Relaxed structures from a DFT study of an O vacancy holding one H in amorphous In-Ga oxide (In:Ga = 1:2)

They can include metastable forms and reference structures, such as a clean host or a free molecule. Learned potentials proposed many of the starting structures, and made any amorphous part.

A periodic cell (Ga48HIn24O107, charge +1), relaxed in r2SCAN:
180
Lattice="12.9683 0 0 0 12.9683 0 0 0 12.9683" pbc="T T T"
O 11.02 10.214 0.047
O 6.543 12.555 0.049
O 6.921 4.789 0.197
In 8.687 5.97 0.241
In 10.356 3.063 0.497
O 10.34 7.231 0.546
O 3.554 11.202 0.616
Ga 4.435 2.514 0.704
Ga 1.207 11.765 0.667
Ga 4.817 12.506 0.687
In 3.651 5.909 0.765
O 9.272 12.039 0.828
Ga 8.012 0.419 0.94
O 12.204 5.07 0.861
O 1.04 9.957 0.893
O 5.348 8.893 0.974
O 12.391 12.305 1.13
Ga 12.601 1.198 1.199
Ga 0.869 4.254 1.171
Ga 7.281 9.046 1.288
O 1.66 0.373 1.44
O 6.059 2.213 1.608
Ga 7.153 3.72 1.6
Ga 11.766 6.708 1.616
Ga 10.922 11.249 1.64
O 9.026 4.187 1.723
O 7.702 7.204 1.734
O 10.865 1.621 1.85
O 0.483 2.7 2.091
O 2.99 7.672 2.097
O 3.287 2.555 2.151
O 2.043 5.225 2.193
O 4.842 5.34 2.364
O 4.534 0.011 2.49
Ga 0.271 9.398 2.49
O 8.675 9.404 2.541
Ga 4.46 8.607 2.57
O 6.428 10.763 2.552
Ga 2.83 0.874 2.723
O 0.183 7.531 2.659
O 7.934 0.52 2.818
O 11.491 9.74 2.765
O 10.502 6.367 3.049
Ga 8.942 7.666 3.155
In 8.274 11.354 3.326
O 6.99 4.188 3.387
Ga 1.822 6.859 3.36
O 10.345 11.893 3.355
O 1.113 10.725 3.511
Ga 5.092 11.496 3.54
In 3.543 4.128 3.557
Ga 6.155 5.926 3.614
In 10.216 1.02 3.702
In 6.114 1.421 3.667
In 9.055 4.587 3.804
O 5.596 7.788 3.751
Ga 0.241 2.591 3.941
O 4.01 10.015 3.913
O 12.44 0.941 4.091
O 7.978 6.439 4.324
O 2.457 0.407 4.469
O 9.86 2.893 4.543
O 12.348 4.044 4.6
O 4.386 2.447 4.663
O 2.427 5.564 4.674
Ga 11.206 6.631 4.772
O 1.977 8.165 4.837
Ga 2.248 9.956 4.757
In 10.887 10.074 4.798
O 5.771 12.577 4.823
O 9.969 8.054 4.944
In 0.596 12.392 4.862
O 1.778 3.022 4.998
O 5.074 5.268 5.039
O 12.908 6.462 5.25
O 8.869 10.624 5.199
O 7.069 2.24 5.319
Ga 0.841 4.776 5.595
In 5.316 8.685 5.57
O 9.555 0.428 5.651
Ga 2.959 1.691 5.821
O 10.114 5.501 5.804
O 12.468 9.178 5.958
In 5.612 3.512 6.057
Ga 8.73 6.869 6.148
O 1.61 11.037 6.146
Ga 3.599 5.936 6.215
O 11.911 11.728 6.215
In 10.938 3.517 6.269
H 3.538 9.359 6.328
Ga 8.287 1.51 6.437
Ga 0.713 7.737 6.385
O 7.388 8.236 6.414
Ga 7.855 10.019 6.533
O 6.043 10.389 6.54
Ga 10.912 0.194 6.855
O 4.7 7.268 6.934
In 5.443 12.345 6.917
O 11.899 1.737 6.95
O 1.9 6.326 7.009
O 4.37 1.169 7.132
O 3.804 4.285 7.103
O 1.692 1.127 7.23
O 0.074 4.084 7.222
O 7.629 5.761 7.215
O 9.171 2.837 7.341
Ga 0.017 10.474 7.298
O 7.332 0.309 7.527
Ga 2.99 9.759 7.781
O 1.287 9.001 7.943
O 3.626 11.487 7.917
Ga 0.407 2.31 8.031
O 9.632 7.695 7.959
O 6.13 3.286 8.05
O 12.534 6.892 8.089
In 6.471 7.242 8.138
O 8.74 10.516 8.064
In 8.032 4.162 8.447
Ga 2.336 12.742 8.381
O 10.016 12.94 8.466
In 1.103 5.346 8.694
Ga 10.824 6.534 8.745
O 11.786 9.712 8.662
Ga 8.238 12.201 8.746
Ga 4.569 4.527 8.758
Ga 9.992 9.347 8.751
O 0.784 11.709 8.789
O 10.048 4.901 8.95
In 5.108 1.602 9.108
O 3.982 9.002 9.184
O 6.178 11.715 9.173
O 1.368 3.318 9.415
O 5.69 5.851 9.407
Ga 0.029 8.317 9.401
O 12.525 1.465 9.608
O 3.062 5.427 9.61
O 6.742 8.769 9.593
Ga 5.416 10.092 9.616
O 3.28 0.51 9.828
Ga 10.869 0.707 9.932
O 4.539 3.282 10.126
O 1.182 7.07 10.297
O 11.475 7.181 10.421
In 3.353 7.337 10.416
O 9.787 2.15 10.46
O 7.624 3.859 10.481
Ga 10.368 3.976 10.495
Ga 0.057 11.467 10.51
O 6.528 1.121 10.585
O 12.225 4.224 10.619
O 9.547 9.273 10.577
O 8.329 12.162 10.631
O 0.178 9.619 10.909
O 11.326 12.139 10.858
Ga 0.133 2.572 10.997
Ga 7.959 2.192 11.15
In 2.821 3.832 11.11
Ga 7.829 8.527 11.093
Ga 6.5 12.264 11.113
In 6.157 5.292 11.366
O 7.82 6.763 11.424
O 5.29 10.704 11.377
Ga 2.607 0.583 11.541
In 12.816 5.879 11.742
O 1.746 2.161 11.832
O 1.364 12.149 11.763
O 2.922 8.804 11.939
In 9.562 11.144 11.915
O 4.533 6.581 11.966
In 11.035 8.462 12.023
O 9.93 4.578 12.13
Ga 1.151 8.913 12.35
O 1.597 4.916 12.496
O 12.126 2.141 12.571
O 7.842 9.614 12.572
O 4.072 0.939 12.682
O 4.205 4.024 12.743
Ga 4.289 9.796 12.681
O 8.432 1.925 12.922
O 12.9 7.633 12.88

A periodic cell (Ga48HIn24O107, charge +1), relaxed in HSE06:
180
Lattice="12.9683 0 0 0 12.9683 0 0 0 12.9683" pbc="T T T"
O 11.013 10.212 0.036
O 6.52 12.557 0.032
O 6.909 4.802 0.198
In 8.706 5.946 0.251
In 10.276 2.996 0.48
O 10.352 7.221 0.531
O 3.576 11.192 0.604
Ga 4.408 2.512 0.731
Ga 1.162 11.784 0.653
Ga 4.804 12.511 0.686
O 12.232 5.11 0.847
In 3.688 5.892 0.787
O 9.27 12.037 0.79
Ga 7.989 0.387 0.934
O 1.032 9.977 0.883
O 5.379 8.901 0.992
O 12.363 12.323 1.117
Ga 12.574 1.215 1.182
Ga 0.87 4.277 1.172
Ga 7.314 8.993 1.259
O 1.636 0.363 1.457
O 6.034 2.241 1.641
Ga 7.098 3.764 1.627
Ga 11.772 6.715 1.612
Ga 10.903 11.257 1.626
O 8.993 4.165 1.722
O 7.737 7.179 1.728
O 10.851 1.628 1.861
O 0.464 2.711 2.065
O 3.037 7.65 2.108
O 3.271 2.546 2.182
O 2.052 5.227 2.206
O 4.847 5.306 2.394
O 4.52 0.007 2.487
Ga 0.269 9.405 2.477
O 8.656 9.382 2.545
O 0.195 7.541 2.646
Ga 4.486 8.617 2.584
O 6.419 10.765 2.621
Ga 2.819 0.859 2.725
O 7.9 0.49 2.807
O 11.496 9.767 2.768
O 10.51 6.365 3.045
Ga 8.945 7.652 3.167
In 8.27 11.328 3.332
O 10.312 11.898 3.329
O 6.994 4.207 3.413
Ga 1.838 6.863 3.355
O 1.111 10.716 3.505
In 3.523 4.119 3.579
Ga 5.077 11.509 3.566
In 10.205 1.009 3.698
In 6.103 1.412 3.676
Ga 6.141 5.913 3.665
In 9.053 4.585 3.789
O 5.593 7.773 3.775
Ga 0.223 2.573 3.909
O 4.005 10.013 3.913
O 12.426 0.929 4.092
O 7.987 6.438 4.336
O 2.431 0.402 4.468
O 9.837 2.887 4.52
O 12.323 4.018 4.58
O 4.363 2.447 4.687
O 2.411 5.556 4.7
Ga 11.213 6.61 4.77
O 1.965 8.169 4.817
Ga 2.249 9.955 4.752
In 10.898 10.053 4.797
In 0.583 12.371 4.83
O 5.689 12.617 4.847
O 9.986 8.037 4.941
O 1.759 3.007 4.955
O 5.059 5.245 5.067
O 8.9 10.61 5.194
O 7.041 2.231 5.328
O 12.911 6.445 5.266
Ga 0.821 4.737 5.543
In 5.345 8.692 5.577
O 9.566 0.447 5.651
Ga 2.94 1.676 5.816
O 10.118 5.482 5.789
O 12.474 9.18 5.956
In 5.578 3.485 6.082
O 1.604 11.043 6.123
In 10.914 3.495 6.234
Ga 3.601 5.948 6.237
Ga 8.749 6.864 6.155
O 11.918 11.738 6.205
H 3.547 9.351 6.331
Ga 8.275 1.505 6.432
Ga 0.726 7.742 6.374
O 7.413 8.238 6.427
Ga 7.881 10.016 6.528
O 6.077 10.407 6.481
Ga 10.927 0.208 6.846
O 4.747 7.269 6.921
In 5.444 12.338 6.936
O 11.895 1.766 6.957
O 3.796 4.308 7.136
O 1.964 6.442 7.053
O 4.365 1.157 7.158
O 0.133 4.103 7.194
O 7.663 5.771 7.242
O 1.705 1.164 7.251
O 9.154 2.845 7.322
Ga 0.029 10.484 7.29
O 7.345 0.28 7.511
Ga 2.999 9.753 7.794
O 1.286 9.037 7.945
O 3.615 11.487 7.903
Ga 0.413 2.347 8.034
O 9.674 7.689 7.955
O 6.122 3.291 8.058
O 12.556 6.885 8.104
In 6.485 7.229 8.133
O 8.761 10.508 8.058
In 8.034 4.155 8.448
Ga 2.341 12.753 8.376
O 10.027 12.951 8.455
In 1.152 5.377 8.657
Ga 10.015 9.338 8.744
O 11.799 9.716 8.655
Ga 8.256 12.192 8.733
Ga 4.575 4.534 8.783
Ga 10.848 6.526 8.761
O 0.781 11.738 8.778
O 10.041 4.91 8.978
In 5.081 1.61 9.118
O 3.991 8.992 9.194
O 6.181 11.679 9.158
O 1.338 3.376 9.426
O 5.71 5.849 9.412
Ga 0.047 8.329 9.395
O 12.515 1.506 9.604
O 3.078 5.443 9.636
O 6.758 8.74 9.592
Ga 5.437 10.062 9.624
O 3.275 0.501 9.837
Ga 10.873 0.724 9.918
O 4.505 3.273 10.126
O 1.2 7.09 10.298
O 11.495 7.197 10.425
In 3.356 7.34 10.444
O 9.774 2.152 10.45
O 7.602 3.848 10.469
Ga 10.362 3.978 10.512
Ga 0.062 11.479 10.492
O 6.525 1.099 10.551
O 9.566 9.271 10.57
O 8.327 12.137 10.614
O 12.202 4.243 10.672
O 11.332 12.152 10.836
O 0.21 9.641 10.892
Ga 0.108 2.596 11.006
Ga 7.942 2.183 11.131
In 2.81 3.846 11.119
Ga 7.861 8.52 11.08
Ga 6.502 12.248 11.094
In 6.197 5.338 11.364
O 7.852 6.764 11.441
O 5.318 10.679 11.374
Ga 2.593 0.599 11.541
In 12.853 5.905 11.734
O 1.726 2.173 11.813
O 1.349 12.169 11.763
In 9.585 11.153 11.888
O 4.542 6.57 11.981
In 11.043 8.459 12.026
O 2.941 8.804 11.957
O 9.88 4.527 12.149
Ga 1.164 8.938 12.337
O 1.598 4.923 12.498
O 12.082 2.126 12.558
O 7.861 9.591 12.562
O 4.045 0.947 12.702
Ga 4.316 9.791 12.689
O 4.167 4.013 12.77
O 8.41 1.878 12.896
O 12.911 7.661 12.86

A periodic cell (Ga48HIn24O107, net moment 1 μB), relaxed in r2SCAN:
180
Lattice="12.9683 0 0 0 12.9683 0 0 0 12.9683" pbc="T T T"
O 8.21 2.022 0.107
O 6.514 12.497 0.052
In 8.676 5.976 0.232
O 10.954 10.122 0.168
O 6.808 4.907 0.489
O 10.331 7.182 0.473
In 10.592 3.197 0.593
In 3.424 5.587 0.632
O 3.48 11.22 0.557
Ga 4.453 2.425 0.708
O 12.093 4.904 0.85
O 5.308 8.934 0.802
Ga 1.379 11.66 0.794
Ga 4.81 12.463 0.784
O 9.266 12.033 0.89
Ga 7.971 0.366 0.961
Ga 0.752 4.058 1.145
O 12.461 12.202 1.066
O 1.084 9.863 1.188
Ga 12.634 1.065 1.254
Ga 7.214 9.136 1.31
Ga 7.38 3.436 1.467
Ga 11.71 6.605 1.534
O 1.633 0.304 1.579
O 6.033 2.199 1.707
O 2.848 7.409 1.705
Ga 11.089 11.163 1.727
O 10.866 1.565 1.827
O 9.097 4.159 1.752
O 7.639 7.16 1.761
O 3.265 2.51 2.124
O 0.429 2.586 2.165
O 4.616 5.033 2.211
Ga 4.227 8.482 2.249
O 1.845 5.027 2.266
O 6.61 10.762 2.325
Ga 6.229 5.946 2.384
O 8.793 9.353 2.436
O 4.56 0.008 2.528
O 12.902 7.285 2.737
O 7.943 0.481 2.839
Ga 2.877 0.812 2.771
Ga 0.441 9.305 2.9
O 11.671 9.784 2.978
O 10.398 6.357 3.052
Ga 1.719 6.742 3.118
O 5.456 7.505 3.18
In 8.453 11.324 3.21
O 6.999 4.452 3.29
Ga 9.081 7.807 3.316
O 3.939 9.988 3.329
O 10.464 11.951 3.356
In 3.373 4.053 3.597
In 10.174 1.076 3.712
In 6.014 1.179 3.665
In 9.02 4.768 3.796
O 1.185 10.94 3.842
Ga 5.493 10.877 3.779
Ga 0.179 2.602 3.991
O 1.734 8.418 3.973
O 12.375 0.995 4.298
O 2.467 0.562 4.542
O 9.813 3.014 4.458
O 8.055 6.785 4.53
O 12.295 4.13 4.582
Ga 2.543 9.948 4.586
O 2.404 5.726 4.693
Ga 11.345 6.662 4.678
O 4.417 2.614 4.844
O 5.741 12.385 4.807
O 1.767 3.131 4.903
O 10.249 8.168 4.974
In 11.029 10.236 4.977
O 7.122 2.203 5.101
In 6.121 7.642 5.131
O 6.2 9.779 5.109
O 8.955 10.638 5.134
In 0.674 12.523 5.113
O 5.134 5.636 5.184
O 0.007 6.557 5.427
Ga 0.831 4.795 5.487
In 6.029 3.865 5.594
O 9.534 0.564 5.704
O 10.178 5.601 5.792
Ga 3.037 1.735 5.899
H 3.12 9.713 5.998
O 12.757 9.444 6.11
In 10.778 3.594 6.225
Ga 3.605 6.172 6.165
Ga 7.706 10.129 6.342
Ga 8.912 6.995 6.367
O 11.899 11.838 6.355
Ga 8.182 1.579 6.455
Ga 0.489 7.852 6.669
O 7.538 8.322 6.714
O 4.697 7.662 6.792
O 1.681 11.696 6.77
In 5.494 11.931 6.847
Ga 10.899 0.331 6.907
O 11.817 1.962 7.027
O 4.164 0.611 7.143
O 2.215 7.171 7.1
O 0.308 4.289 7.208
O 7.588 5.881 7.191
O 1.722 1.469 7.315
O 8.969 3.021 7.28
O 3.345 4.696 7.257
O 7.217 0.502 7.64
Ga 0.206 10.685 7.596
O 6.003 3.386 7.651
Ga 3.247 8.843 7.728
O 4.303 10.458 7.875
O 9.833 7.697 7.972
O 8.764 10.572 7.962
Ga 0.362 2.519 8.075
O 12.66 6.944 8.163
Ga 2.218 12.795 8.215
In 6.304 7.351 8.251
O 1.391 9.223 8.284
O 9.961 0.057 8.493
In 7.823 4.3 8.49
In 1.536 5.428 8.541
Ga 4.608 4.398 8.597
Ga 9.996 9.419 8.739
Ga 8.19 12.195 8.742
Ga 10.938 6.5 8.819
O 11.82 9.725 8.775
In 5.302 1.291 8.85
O 9.996 4.932 9.007
O 0.631 11.917 9.057
O 6.234 11.773 9.16
O 5.871 5.622 9.33
O 4.212 8.416 9.307
O 1.238 3.481 9.517
Ga 0.136 8.389 9.522
Ga 5.293 10.1 9.455
O 12.405 1.573 9.61
O 4.368 2.912 9.649
O 6.785 8.886 9.604
O 3.325 0.115 9.706
O 3.256 5.312 9.82
Ga 10.829 0.684 9.991
O 1.254 6.973 10.288
O 7.473 3.796 10.518
Ga 10.277 3.939 10.528
O 11.561 7.124 10.471
O 6.503 1.098 10.62
O 9.714 2.104 10.57
O 9.566 9.23 10.586
In 3.343 7.21 10.691
Ga 0.01 11.453 10.726
O 8.328 12.116 10.662
O 12.089 4.146 10.822
Ga 0.129 2.541 11.022
In 2.908 3.535 10.959
O 11.27 12.16 10.996
Ga 7.816 8.543 11.094
O 0.094 9.559 11.148
Ga 6.481 12.229 11.112
Ga 7.906 2.155 11.217
O 5.173 10.742 11.231
Ga 2.69 0.344 11.427
In 6.137 5.246 11.448
O 7.743 6.761 11.456
O 1.786 1.925 11.635
In 12.951 5.817 11.635
O 1.401 12.01 11.886
In 11.1 8.46 12.005
O 2.836 8.829 11.973
In 9.524 11.103 12.004
O 4.603 6.51 12.148
O 9.69 4.439 12.156
O 4.344 3.817 12.507
O 1.634 4.701 12.532
Ga 1.133 8.866 12.619
O 7.838 9.608 12.584
Ga 4.247 9.858 12.565
O 4.066 0.847 12.671
O 12.303 2.176 12.697
O 12.945 7.462 12.935

A periodic cell (Ga48HIn24O107, net moment 1 μB), relaxed in HSE06:
180
Lattice="12.9683 0 0 0 12.9683 0 0 0 12.9683" pbc="T T T"
O 6.486 12.508 0.022
O 8.164 2.015 0.098
In 8.678 5.968 0.243
O 10.937 10.119 0.16
O 6.805 4.902 0.475
O 10.34 7.165 0.468
O 3.477 11.22 0.535
In 10.614 3.225 0.615
In 3.433 5.569 0.635
Ga 4.435 2.417 0.725
O 5.315 8.934 0.793
Ga 1.363 11.665 0.796
Ga 4.789 12.472 0.765
Ga 7.943 0.353 0.945
O 12.088 4.9 0.89
O 9.247 12.037 0.867
O 12.449 12.213 1.061
Ga 0.751 4.069 1.158
O 1.073 9.868 1.18
Ga 12.622 1.072 1.25
Ga 7.226 9.123 1.306
Ga 7.37 3.428 1.448
Ga 11.714 6.605 1.54
O 1.618 0.286 1.615
O 6.019 2.201 1.72
O 9.087 4.159 1.74
O 2.872 7.386 1.71
Ga 11.091 11.163 1.717
O 10.866 1.586 1.833
O 7.639 7.144 1.763
O 3.251 2.494 2.139
O 0.42 2.588 2.165
O 4.606 5.021 2.222
Ga 4.251 8.459 2.237
O 1.84 5.025 2.283
O 6.629 10.747 2.322
Ga 6.226 5.926 2.386
O 8.793 9.33 2.446
O 4.557 0.016 2.511
O 12.93 7.309 2.694
O 7.924 0.455 2.824
Ga 2.875 0.798 2.788
Ga 0.443 9.299 2.893
O 11.683 9.81 2.993
O 10.409 6.353 3.068
Ga 1.731 6.745 3.114
O 5.461 7.477 3.186
In 8.461 11.308 3.196
O 7.004 4.442 3.272
Ga 9.085 7.795 3.333
O 3.961 9.965 3.31
O 10.447 11.96 3.324
In 3.352 4.036 3.592
In 6.026 1.139 3.655
In 10.19 1.069 3.703
In 9.008 4.764 3.773
Ga 5.514 10.842 3.776
O 1.197 10.934 3.844
Ga 0.185 2.592 3.993
O 1.739 8.418 3.968
O 12.384 0.987 4.311
O 9.789 3.012 4.432
O 8.068 6.761 4.539
O 2.465 0.558 4.561
O 12.288 4.105 4.609
Ga 2.565 9.94 4.558
O 2.42 5.724 4.7
Ga 11.322 6.642 4.712
O 5.708 12.355 4.802
O 4.391 2.625 4.852
O 1.759 3.133 4.892
O 10.245 8.159 4.98
In 11.026 10.225 4.978
O 7.085 2.18 5.112
In 6.139 7.627 5.128
O 6.25 9.742 5.069
O 8.97 10.649 5.125
In 0.678 12.503 5.109
O 5.174 5.632 5.227
O 0.007 6.553 5.404
Ga 0.838 4.789 5.479
In 5.989 3.827 5.606
O 9.56 0.593 5.698
O 10.177 5.588 5.816
Ga 3.061 1.702 5.925
H 3.138 9.803 5.983
O 12.738 9.431 6.116
In 10.764 3.568 6.186
Ga 3.621 6.185 6.164
Ga 7.714 10.127 6.326
O 11.889 11.833 6.335
Ga 8.193 1.583 6.442
Ga 8.915 6.988 6.383
Ga 0.486 7.842 6.659
O 7.549 8.32 6.708
O 4.71 7.669 6.789
O 1.639 11.722 6.807
Ga 10.915 0.335 6.905
In 5.482 11.939 6.859
O 11.822 1.979 7.035
O 4.266 0.686 7.125
O 2.223 7.202 7.083
O 0.368 4.303 7.21
O 7.609 5.902 7.248
O 1.738 1.477 7.345
O 8.967 3.037 7.253
O 3.372 4.74 7.285
Ga 0.178 10.67 7.595
O 7.253 0.524 7.653
O 6.025 3.405 7.673
Ga 3.239 8.847 7.739
O 4.32 10.437 7.856
O 9.848 7.691 7.973
O 8.776 10.565 7.955
Ga 0.373 2.546 8.076
O 12.67 6.938 8.156
In 6.309 7.354 8.239
O 1.385 9.235 8.287
Ga 2.096 12.797 8.284
O 9.976 0.057 8.487
In 7.863 4.307 8.492
In 1.563 5.436 8.542
Ga 4.612 4.429 8.63
Ga 9.992 9.408 8.741
Ga 8.198 12.184 8.735
In 5.41 1.407 8.768
Ga 10.952 6.502 8.824
O 11.811 9.706 8.771
O 10.011 4.938 9.036
O 6.249 11.754 9.136
O 0.54 11.916 9.068
O 5.852 5.657 9.347
O 4.191 8.425 9.315
Ga 5.297 10.095 9.443
O 1.223 3.508 9.531
Ga 0.136 8.392 9.517
O 12.396 1.6 9.617
O 4.36 2.915 9.636
O 6.772 8.862 9.609
O 3.241 0.082 9.708
O 3.246 5.31 9.848
Ga 10.829 0.694 9.988
O 1.27 6.982 10.273
O 7.46 3.805 10.499
Ga 10.29 3.942 10.55
O 11.582 7.142 10.464
O 6.524 1.105 10.57
O 9.709 2.115 10.561
O 9.567 9.217 10.587
In 3.354 7.212 10.697
O 8.318 12.095 10.652
Ga 12.944 11.452 10.753
O 12.091 4.168 10.867
Ga 0.122 2.559 11.031
In 2.913 3.525 10.959
O 11.245 12.172 11.005
Ga 7.819 8.54 11.091
O 0.092 9.563 11.148
Ga 6.469 12.24 11.075
Ga 7.904 2.17 11.211
O 5.174 10.738 11.213
Ga 2.661 0.348 11.425
In 6.162 5.281 11.444
O 7.758 6.764 11.474
O 1.775 1.94 11.63
In 0.021 5.836 11.616
O 1.368 12.023 11.898
In 11.098 8.453 12.01
O 2.842 8.816 11.989
In 9.51 11.102 12.001
O 4.596 6.487 12.146
O 9.674 4.418 12.171
O 4.309 3.802 12.527
O 1.627 4.716 12.551
Ga 1.133 8.873 12.611
O 7.846 9.592 12.584
Ga 4.253 9.861 12.555
O 4.037 0.854 12.67
O 12.289 2.178 12.699
O 12.946 7.465 12.912

A periodic cell (Ga48HIn24O107, charge -1), relaxed in r2SCAN:
180
Lattice="12.9683 0 0 0 12.9683 0 0 0 12.9683" pbc="T T T"
O 12.954 7.453 0.003
O 8.292 2.087 0.14
O 6.559 12.523 0.126
O 10.981 10.141 0.235
O 6.874 4.867 0.325
In 8.629 6.061 0.31
O 3.465 11.257 0.32
O 10.349 7.196 0.542
In 10.538 3.227 0.629
In 3.476 5.496 0.601
Ga 4.484 2.382 0.693
O 5.347 8.902 0.663
Ga 4.795 12.436 0.679
Ga 1.217 11.621 0.795
O 12.093 4.918 0.924
O 9.336 12.112 0.897
Ga 8.054 0.432 0.984
Ga 0.701 3.92 1.081
O 1.088 9.829 1.216
O 12.379 12.203 1.223
Ga 7.272 9.208 1.298
Ga 12.629 1.065 1.355
Ga 7.328 3.585 1.518
O 1.634 0.236 1.553
Ga 11.705 6.614 1.627
O 2.861 7.32 1.563
O 6.056 2.235 1.725
O 9.097 4.235 1.796
O 7.697 7.375 1.762
Ga 10.96 11.112 1.845
O 10.876 1.61 1.862
Ga 4.201 8.484 2.05
O 3.291 2.366 2.101
O 1.829 4.942 2.187
O 0.499 2.525 2.278
O 4.56 4.96 2.307
O 8.92 9.549 2.498
O 6.573 10.581 2.464
O 4.56 12.831 2.495
O 12.962 7.309 2.749
Ga 2.864 0.699 2.764
O 3.709 10.077 2.82
O 8.011 0.566 2.852
Ga 1.756 6.676 3.02
Ga 0.54 9.294 3.011
O 10.345 6.466 3.123
O 11.768 9.832 3.115
Ga 5.856 5.867 3.245
Ga 8.912 7.859 3.199
O 7.056 4.469 3.302
O 5.3 7.649 3.277
Ga 5.123 11.158 3.443
In 8.251 11.404 3.465
O 10.335 11.91 3.466
In 3.224 3.892 3.552
In 10.177 1.041 3.739
In 6.108 1.293 3.69
In 9.058 4.734 3.857
O 1.926 8.309 3.937
O 1.347 10.803 3.982
Ga 0.196 2.517 4.095
O 12.412 0.882 4.314
O 2.508 0.436 4.543
O 9.867 2.969 4.487
O 7.801 7.097 4.532
Ga 2.847 9.815 4.549
O 6.109 12.353 4.549
O 12.332 4.075 4.614
O 2.381 5.631 4.639
O 4.412 2.482 4.751
Ga 11.214 6.732 4.791
O 1.785 3.034 4.998
O 5.196 5.622 5.013
In 10.939 10.216 5.036
In 5.913 8.237 5.147
O 4.723 10.139 5.093
In 0.705 12.387 5.139
O 7.101 2.329 5.212
O 10.133 8.192 5.166
O 8.849 10.597 5.292
O 12.873 6.543 5.449
Ga 0.818 4.836 5.526
O 10.002 5.583 5.723
O 9.515 0.569 5.758
In 5.737 3.784 5.826
Ga 3.073 1.608 5.912
Ga 3.592 6.1 6.098
In 10.871 3.615 6.235
H 2.61 9.246 6.159
O 12.711 9.352 6.163
Ga 8.743 7.234 6.294
O 11.89 11.78 6.382
Ga 8.243 1.708 6.506
In 5.465 11.775 6.578
O 4.569 7.639 6.7
Ga 0.517 7.776 6.729
O 7.293 8.616 6.69
Ga 7.695 10.476 6.698
O 1.708 11.585 6.816
Ga 10.916 0.306 6.917
O 4.34 0.58 7.022
O 11.878 1.899 7.009
O 3.872 4.477 6.963
O 2.047 6.673 7.102
O 0.249 4.206 7.211
O 9.108 3.122 7.303
O 7.566 6.108 7.267
O 1.779 1.35 7.356
Ga 0.191 10.582 7.596
Ga 3.256 8.994 7.685
O 7.384 0.716 7.813
O 6.191 3.345 7.805
O 9.713 7.816 8.015
O 4.238 10.577 7.986
Ga 0.397 2.418 8.078
O 12.554 6.914 8.203
O 8.851 10.712 8.16
In 6.18 7.435 8.266
O 1.377 9.018 8.282
Ga 2.191 12.664 8.289
In 7.921 4.431 8.448
O 10.043 0.115 8.539
Ga 4.67 4.342 8.632
In 1.287 5.393 8.661
In 5.467 1.226 8.806
Ga 10.024 9.479 8.833
O 11.848 9.708 8.846
Ga 10.819 6.612 8.861
Ga 8.251 12.375 8.856
O 9.971 5.019 9.061
O 0.619 11.801 9.063
O 4.25 8.369 9.204
O 5.859 5.651 9.33
O 6.281 11.952 9.268
Ga 5.358 10.264 9.444
O 1.244 3.415 9.502
O 4.348 2.795 9.572
O 3.213 5.24 9.633
Ga 0.095 8.321 9.598
O 6.789 8.983 9.593
O 12.469 1.524 9.667
O 3.294 12.966 9.738
Ga 10.867 0.71 10.051
O 1.212 6.884 10.338
O 7.64 3.882 10.491
O 11.53 7.166 10.515
Ga 10.248 4.004 10.571
In 3.33 7.148 10.569
O 6.515 1.212 10.734
O 9.791 2.144 10.661
O 9.594 9.291 10.658
Ga 12.946 11.384 10.729
O 12.097 4.151 10.773
O 8.401 12.275 10.756
In 2.944 3.484 10.914
Ga 0.163 2.562 11.049
O 11.283 12.158 11.029
Ga 7.811 8.652 11.103
O 0.111 9.514 11.194
O 5.254 10.772 11.233
Ga 6.542 12.332 11.18
Ga 7.951 2.233 11.255
Ga 2.664 0.272 11.45
In 6.246 5.331 11.39
O 7.777 6.877 11.474
O 1.814 1.887 11.616
In 12.88 5.781 11.746
O 2.847 8.789 11.883
O 1.286 12.021 11.914
O 4.551 6.414 12.03
In 11.114 8.476 12.089
In 9.57 11.153 12.05
O 9.784 4.574 12.212
O 4.311 3.769 12.519
O 1.605 4.623 12.481
Ga 4.261 9.835 12.462
O 4.093 0.848 12.63
O 7.857 9.737 12.581
Ga 1.192 8.809 12.659
O 12.456 2.347 12.841
